Relaxed structures: amorphous Si95Mg5 oxynitride with 45% N

A learned potential made each cell by melting and quenching, and DFT then relaxed it at 0 K.

A cell of the glass, with its volume free (Mg2N28O34Si37), relaxed in r2SCAN+rVV10:
101
Lattice="10.7405 0 0 0 10.7405 0 0 0 10.7405" pbc="T T T"
N 2.182 6.231 0.025
O 5.07 5.766 0.13
O 6.381 8.454 0.056
N 7.57 4.402 0.193
Si 9.064 0.408 0.27
O 3.59 3.571 0.341
Si 3.38 10.537 0.377
O 10.631 0.209 0.547
Si 3.547 5.227 0.515
O 8.451 1.856 0.645
N 2.17 9.243 0.823
Si 5.041 2.953 0.94
O 8.436 7.186 0.891
Si 6.2 4.887 1.014
Si 9.828 6.375 1
O 0.126 7.625 1.07
Si 1.74 7.563 1.101
Si 7.587 8.516 1.083
O 8.331 9.932 1.083
O 4.772 10.369 1.092
N 2.38 0.958 1.304
Si 1.129 10.521 1.47
O 3.749 5.348 2.167
O 9.831 5.489 2.308
Mg 4.927 9.031 2.328
O 6.602 5.613 2.406
N 4.681 2.176 2.502
O 6.73 8.255 2.476
Si 3.03 1.714 2.668
O 2.049 7.091 2.679
N 1.419 4.267 2.927
O 0.555 10.488 3.003
Si 2.548 5.618 3.217
Si 10.458 4.469 3.364
Si 6.887 6.83 3.359
N 2.075 3.021 3.519
N 9.739 3.002 3.576
O 6.946 3.031 3.721
O 2.954 0.728 3.968
Mg 0.407 1.7 3.976
Si 5.599 2.193 3.955
O 8.329 6.957 4.022
N 4.559 9.329 4.198
O 8.383 0.877 4.326
Si 8.39 2.546 4.408
O 5.786 6.957 4.524
O 9.957 8.869 4.543
Si 0.48 9.866 4.592
O 10.354 5.351 4.712
N 3.058 5.295 4.824
O 1.939 9.171 4.876
Si 3.28 10.128 4.894
Si 2.899 3.578 5.004
N 5.975 0.982 5.152
O 4.39 2.729 5.172
Si 8.674 8.09 5.155
Si 5.586 8.457 5.169
N 7.246 9.115 5.276
Si 7.442 0.086 5.392
N 0.364 0.495 5.492
O 8.217 3.003 5.983
Si 10.265 5.889 6.193
Si 4.797 1.364 6.313
N 3.667 0.126 6.453
N 2.215 3.688 6.531
Si 2.414 5.449 6.485
O 1.066 6.339 6.471
N 9.21 7.206 6.502
O 4.84 8.276 6.575
O 8.104 0.339 6.869
Si 0.273 0.684 7.154
O 9.742 4.756 7.206
Si 9.111 3.243 7.34
N 10.473 2.301 7.417
O 3.376 6.312 7.487
O 5.169 1.894 7.784
Si 3.836 7.846 7.763
N 10.529 9.9 7.814
Si 1.31 2.948 7.889
N 1.732 1.207 8.015
N 2.478 8.953 8.037
Si 2.88 10.729 8.029
Si 9.044 7.369 8.216
Si 0.788 8.674 8.195
Si 8.021 10.317 8.3
N 7.916 8.623 8.525
O 8.154 6.144 8.822
N 0.059 7.259 8.793
N 6.343 10.439 8.812
N 8.328 3.339 8.875
N 1.415 4.307 8.855
O 4.892 7.971 8.98
Si 5.32 0.992 9.208
Si 6.289 8.77 9.216
O 8.833 0.397 9.421
N 3.784 0.247 9.492
Si 0.853 5.649 9.599
Si 8.632 4.868 9.683
Si 7.547 2.771 10.337
N 5.911 2.109 10.392
N 10.111 5.334 10.436

A cell of the glass, with its volume free (Mg2N28O34Si37), relaxed in r2SCAN+rVV10:
101
Lattice="10.7155 0 0 0 10.7155 0 0 0 10.7155" pbc="T T T"
O 1.531 1.802 0.012
N 2.3 9.412 0.05
N 3.835 1.059 0.336
O 0.108 4.016 0.514
Si 2.854 6.169 0.517
O 1.463 7.032 0.64
O 8.378 2.666 0.698
O 10.252 8.822 0.683
O 6.535 5.768 0.861
N 6.414 0.862 0.986
Si 6.798 2.489 1.031
Mg 3.023 2.711 1.324
O 7.646 9.314 1.346
Si 9.608 3.412 1.404
Si 9.148 8.993 1.84
N 3.253 5.236 1.855
Si 6.614 10.333 2.079
Si 7.116 5.056 2.244
O 10.304 2.285 2.343
N 8.829 4.652 2.343
N 6.24 3.471 2.411
O 5.245 9.577 2.43
O 9.595 10.315 2.663
O 8.951 7.701 2.771
Si 2.082 4.838 3.016
O 0.59 5.523 2.958
N 2.098 3.15 3.077
Mg 4.591 5.96 3.445
O 3.768 7.618 3.432
O 7.181 0.285 3.456
N 6.683 6.109 3.471
Si 0.658 2.485 3.582
Si 9.921 4.989 3.638
Si 4.183 9.099 3.559
O 2.909 10.141 3.613
Si 7.965 7.074 3.924
Si 5.801 3.046 4.071
Si 10.199 10.581 4.111
O 4.915 1.636 4.232
N 0.807 0.948 4.286
O 10.431 3.616 4.444
O 2.638 5.4 4.505
O 0.407 9.279 4.502
N 9.183 6.111 4.724
Si 1.725 10.256 4.695
Si 7.6 1.025 4.821
O 7.26 2.611 4.756
O 7.448 8.335 4.858
N 4.899 4.197 5.068
N 4.902 9.556 5.063
N 9.064 0.372 5.285
Si 4.873 0.531 5.438
Si 3.075 4.427 5.714
Si 6.432 9.235 5.716
N 6.548 0.345 6.046
O 1.775 3.504 6.156
Si 9.828 6.231 6.244
O 2.182 9.957 6.224
O 0.339 7.286 6.564
Si 5.4 4.774 6.684
N 3.994 0.98 6.805
Si 9.592 0.5 6.926
O 10.487 1.841 6.923
O 6.361 6.145 6.891
Si 0.349 3.386 7.027
N 9.986 4.724 7.002
N 3.734 5.111 7.13
O 10.191 9.744 7.292
N 6.753 8.959 7.378
N 5.889 3.324 7.567
N 8.868 7.032 7.648
Si 2.965 10.452 7.552
Si 10.382 8.207 7.737
Si 6.836 10.702 7.796
Si 7.09 7.315 7.858
O 8.336 0.594 7.974
Si 4.772 2.039 7.98
O 3.59 9.152 8.384
Si 9.195 5.328 8.463
N 2.062 0.556 8.729
N 0.786 3.36 8.681
N 5.727 0.809 8.808
N 3.494 2.876 8.79
Si 3.611 4.614 8.808
Si 1.938 2.21 9.101
Si 6.449 3.969 9.123
N 7.932 4.614 9.105
O 0.487 8.241 9.102
N 5.147 5.094 9.384
O 10.422 5.758 9.431
O 6.659 7.289 9.413
Si 0.746 4.603 9.863
N 2.384 5.113 9.914
Si 3.804 8.775 10.021
Si 5.652 6.383 10.342
O 6.099 2.981 10.374
O 5.168 9.555 10.409
Si 2.422 0.375 10.478
Si 5.281 0.474 10.482
N 4.127 7.201 10.621
Si 0.912 8.383 10.676

A cell of the glass, with its volume free (Mg2N28O34Si37), relaxed in r2SCAN+rVV10:
101
Lattice="10.7408 0 0 0 10.7408 0 0 0 10.7408" pbc="T T T"
O 7.242 1.727 0.049
N 9.882 1.932 0.002
O 3.327 6.532 0.169
O 8.041 4.119 0.556
Si 0.5 9.139 0.647
Si 5.693 8.694 0.711
N 9.461 9.15 0.685
N 6.122 10.384 0.781
O 3.732 3.313 0.884
O 8.527 6.553 0.979
O 0.818 10.711 1.002
Si 0.19 1.432 1.223
O 1.411 2.464 1.225
N 5.851 5.86 1.163
O 3.55 0.784 1.291
N 4.086 8.777 1.341
Si 7.428 5.422 1.369
Si 2.984 7.444 1.499
N 1.313 7.99 1.601
Si 8.585 8.042 1.637
Si 2.911 2.201 1.742
N 6.907 8.459 2.022
Si 3.82 10.212 2.212
Si 6.719 10.196 2.446
O 10.239 1.571 2.702
N 3.566 6.589 2.867
Si 0.518 7.361 3.045
N 9.559 7.929 3.05
O 8.117 0.002 3.141
O 7.364 5.509 3.135
Mg 5.625 6.805 3.082
O 2.486 10.028 3.072
O 8.834 3.569 3.227
N 0.842 5.724 3.187
N 5.19 10.481 3.283
O 2.819 2.181 3.361
Si 2.444 5.569 3.483
Si 9.957 2.651 3.884
Si 7.884 4.404 4.249
Si 9.431 0.106 4.272
O 0.338 10.684 4.333
N 1.145 8.13 4.457
Si 1.713 9.754 4.483
O 6.574 3.501 4.597
O 7.267 7.96 4.617
Si 8.892 8.175 4.574
O 0.335 3.386 4.693
N 2.842 4.434 4.678
Si 4.682 0.156 4.872
Si 3.159 2.739 4.873
O 9.213 1.607 4.992
N 4.633 1.911 5.138
O 8.996 9.648 5.266
O 4.995 7.733 5.371
N 3.103 10.292 5.466
Si 1.392 4.228 5.647
O 9.511 7.143 5.591
N 8.627 4.535 5.761
Si 6.35 8.56 5.825
Si 5.829 2.842 5.854
N 5.982 10.239 5.873
Si 1.157 7.406 6.047
O 2.702 6.915 6.138
N 2.177 2.773 6.348
N 0.613 5.61 6.286
Si 9.655 5.721 6.355
Si 4.043 7.475 6.701
O 6.788 1.823 6.807
Mg 8.656 2.706 6.77
O 5.449 3.941 6.964
N 0.956 8.767 6.973
Si 3.257 10.301 7.208
Si 5.952 0.447 7.311
N 6.796 8.072 7.391
O 4.361 0.793 7.457
O 4.657 6.298 7.574
N 4.127 8.871 7.725
O 9.219 6.212 7.834
Si 1.902 2.022 7.883
N 1.944 0.279 8.05
O 0.268 2.286 8.12
Si 5.492 5.066 8.119
Si 7.86 6.986 8.243
Si 0.728 9.773 8.24
O 6.952 5.65 8.56
Si 5.672 8.776 8.59
N 9.829 10.601 8.658
O 8.629 2.591 8.809
N 6.298 10.449 8.824
Si 9.945 1.499 9.08
O 2.717 2.812 9.073
O 8.438 8.085 9.291
N 4.773 4.649 9.582
N 0.537 8.87 9.703
Si 9.543 9.173 9.706
O 4.967 1.844 9.828
Si 4.022 3.162 10.01
N 5.614 7.789 9.996
Si 6.086 0.743 10.246
Si 8.4 2.77 10.516
Si 4.871 6.105 10.593

A cell of the glass, with its volume free (Mg2N28O34Si37), relaxed in r2SCAN+rVV10:
101
Lattice="10.6609 0 0 0 10.6609 0 0 0 10.6609" pbc="T T T"
Si 9.185 1.157 0.089
Si 2.458 10.463 0.39
Si 2.846 2.74 0.56
Si 10.54 3.933 0.705
O 1.369 6.679 0.739
N 3.999 9.814 0.716
N 10.293 2.241 0.784
N 1.671 4.111 0.855
Si 10.089 9.149 0.954
N 0.918 9.979 0.96
N 2.191 1.324 1.14
N 5.749 7.558 1.129
N 9.057 10.549 1.281
O 5.875 1.99 1.396
Si 0.601 0.955 1.576
N 5.994 4.726 1.557
Si 4.816 8.838 1.789
N 3.702 3.258 1.96
N 10.147 5.075 1.967
Si 0.325 6.628 2.006
N 9.879 7.938 2.114
Si 6.299 6.293 2.241
Si 5.344 3.276 2.317
O 5.918 9.859 2.364
Si 2.36 4.059 2.591
O 3.612 8.057 2.566
Si 8.99 0.2 3.008
O 8.153 3.552 3.049
N 7.875 6.382 2.96
Si 8.896 4.986 3.148
N 10.556 0.932 3.158
N 2.921 5.34 3.522
O 0.943 6.881 3.488
Si 8.758 7.813 3.467
N 7.628 1.047 3.646
O 5.39 6.507 3.614
Si 3.808 6.817 3.607
N 8.224 9.396 3.649
Si 6.721 10.232 3.691
N 1.353 3.399 3.904
N 5.684 3.001 4.056
Si 7.391 2.627 4.166
Si 0.671 1.817 4.398
O 9.519 5.013 4.678
O 5.513 10.023 4.721
O 1.993 0.99 4.807
Si 2.194 4.565 4.947
Si 1.56 7.244 4.936
O 3.159 7.524 4.902
O 9.153 7.444 5.066
O 0.859 8.6 5.457
O 10.216 1.615 5.601
Si 4.759 2.89 5.569
O 3.498 3.901 5.662
N 7.969 2.969 5.752
N 1.472 5.78 5.909
Si 9.137 6.046 5.89
N 4.215 1.319 6.175
Si 4.94 10.421 6.163
O 7.489 5.689 6.262
Si 2.437 1.185 6.373
Si 9.152 2.124 6.703
Si 7.193 4.087 6.745
O 5.647 3.658 6.759
O 3.933 9.321 6.751
O 1.863 2.513 6.994
Si 1.078 9.121 6.991
O 6.282 10.256 7.017
O 1.742 10.565 7.091
O 4.473 6.665 7.158
N 9.98 5.882 7.442
O 8.192 1.143 7.609
Si 1.146 6.19 7.599
O 10.231 9.209 7.593
O 9.986 3.093 7.712
Mg 6.271 6.55 7.709
N 1.929 7.809 7.732
Si 3.707 7.961 7.661
Mg 2.737 3.639 8.193
O 7.86 4.225 8.213
Si 7.064 0.142 8.28
Si 9.487 4.481 8.413
O 7.888 9.508 8.819
N 1.721 5.273 8.881
Si 9.501 9.546 8.966
N 4.602 8.413 9.15
O 2.915 10.618 9.444
O 9.881 0.388 9.487
N 5.805 0.528 9.48
N 6.28 6.066 9.612
O 3.335 2.765 9.748
Si 4.458 10.047 9.738
O 5.773 3.357 9.863
O 9.861 4.501 9.99
O 9.862 8.494 10.139
Si 5.098 7.117 10.226
O 7.841 1.887 10.304
Si 6.221 1.92 10.465
Si 5.538 4.834 10.493
Si 2.25 5.584 10.468
N 3.944 5.761 10.559

A cell of the glass, with its volume free (Mg2N28O34Si37), relaxed in r2SCAN+rVV10:
101
Lattice="10.6635 0 0 0 10.6635 0 0 0 10.6635" pbc="T T T"
N 8.5 1.52 0.297
O 0.607 1.729 0.267
O 10.528 7.594 0.62
N 6.693 9.962 0.671
O 9.816 3.926 0.785
N 4.066 9.328 0.964
O 2.476 4.577 1.142
Si 4.063 7.625 1.197
O 10.308 10.082 1.184
Si 7.297 0.87 1.291
N 5.85 2.031 1.262
O 7.361 4.95 1.357
N 5.786 7.196 1.376
Si 0.593 0.678 1.546
Si 6.861 8.581 1.798
Si 8.881 4.536 1.938
O 8.387 8.074 1.998
O 1.973 0.029 2.084
Si 9.893 7.406 2.095
Si 6.159 5.748 2.228
Si 3.215 9.682 2.372
N 4.927 4.589 2.458
O 9.612 5.852 2.46
Si 5.188 2.856 2.624
Si 3.154 4.379 2.604
N 3.068 7.91 2.594
O 10.647 1.642 2.713
N 7.572 0.541 2.895
N 3.363 2.727 2.988
O 8.714 3.424 3.121
O 6.191 9.063 3.192
N 0.437 7.817 3.319
O 2.322 5.463 3.483
N 4.155 10.582 3.47
Si 5.94 0.015 3.595
O 6.771 6.197 3.645
Si 2.015 7.065 3.62
Si 9.888 2.531 3.845
N 5.589 1.872 3.977
Si 3.856 1.503 4.05
Si 8.313 0.171 4.371
O 0.239 3.636 4.504
N 9.025 9.303 4.529
Si 0.047 8.925 4.55
O 0.859 10.302 4.873
N 9.403 1.341 5.013
N 6.735 0.012 5.217
Si 6.806 6.585 5.196
O 2.322 7.402 5.176
O 8.374 6.767 5.539
O 3.854 1.43 5.668
Si 0.08 0.671 5.947
Si 1.057 3.549 5.896
Si 8.916 8.236 5.914
Si 5.617 1.336 6.004
N 5.925 7.897 5.975
O 10.532 8.088 5.982
O 1.098 1.921 6.192
O 2.542 3.993 6.164
N 6.059 5.41 6.189
O 8.517 3.912 6.462
Si 6.457 9.471 6.497
N 5.992 2.684 6.829
Si 6.89 4.039 6.841
Si 2.272 7.554 6.785
Mg 3.017 2.356 7.149
Si 5.31 6.67 7.054
O 2.153 9.104 7.146
N 8.053 9.06 7.117
N 5.35 10.615 7.137
O 0.227 4.196 7.189
N 3.711 6.986 7.512
N 10.521 10.597 7.485
O 1.172 6.664 7.556
Si 9.114 4.216 8.012
N 2.716 0.676 8.236
Si 9.027 10.016 8.174
Si 0.749 5.354 8.308
Si 1.467 10.143 8.271
Si 4.166 10.543 8.326
O 7.925 0.544 8.403
O 7.472 4.652 8.353
O 5.736 6.655 8.712
O 9.875 5.462 8.835
N 9.36 2.816 9.002
Si 4.252 7.441 9.078
N 4.667 9.094 9.166
Si 8.007 1.831 9.334
O 1.904 4.767 9.275
O 6.601 2.601 9.474
O 9.266 9.228 9.56
N 1.303 9.386 9.717
Mg 6.275 5.022 9.8
O 4.827 0.801 9.855
N 4.459 3.879 10.045
Si 5.247 2.421 10.344
Si 3.132 4.913 10.364
N 3.609 6.644 10.468
Si 10.598 9.066 10.529
Si 9.881 2.532 10.633
Si 5.172 9.954 10.572
